Relaxed crystal structures

Li6OsN4 (P42/nmc), relaxed in r2SCAN:
{"group": "P4_2/nmc", "origin": 2, "cell": {"a": 6.647, "c": 4.854}, "sites": [["Li", "4d", 0.25, 0.25, 0.155], ["Li", "8f", 0.5358, 0.4642, 0.25], ["Os", "2a", 0.75, 0.25, 0.75], ["N", "8g", 0.25, -0.0038, 0.4414]]}

Li6OsN4 (P42/nmc), no spin, relaxed in r2SCAN:
{"group": "P4_2/nmc", "origin": 2, "cell": {"a": 6.695, "c": 4.75}, "sites": [["Li", "4d", 0.25, 0.25, 0.1378], ["Li", "8f", 0.539, 0.461, 0.25], ["Os", "2a", 0.75, 0.25, 0.75], ["N", "8g", 0.25, 0.0025, 0.4174]]}

Li6OsN4 (P42/nmc), relaxed in PBEsol:
{"group": "P4_2/nmc", "origin": 2, "cell": {"a": 6.672, "c": 4.751}, "sites": [["Li", "4d", 0.25, 0.25, 0.1365], ["Li", "8f", 0.5399, 0.4601, 0.25], ["Os", "2a", 0.75, 0.25, 0.75], ["N", "8g", 0.25, 0.0027, 0.4187]]}

Ti6SiN4 (P63/mmc), relaxed in r2SCAN:
{"group": "P6_3/mmc", "cell": {"a": 2.98, "c": 32.238}, "sites": [["Ti", "4f", "1/3", "2/3", 0.0386], ["N", "4f", "1/3", "2/3", 0.5746], ["Ti", "4e", 0, 0, 0.1122], ["N", "4f", "1/3", "2/3", 0.1511], ["Ti", "4f", "1/3", "2/3", 0.688], ["Si", "2b", 0, 0, 0.25]]}
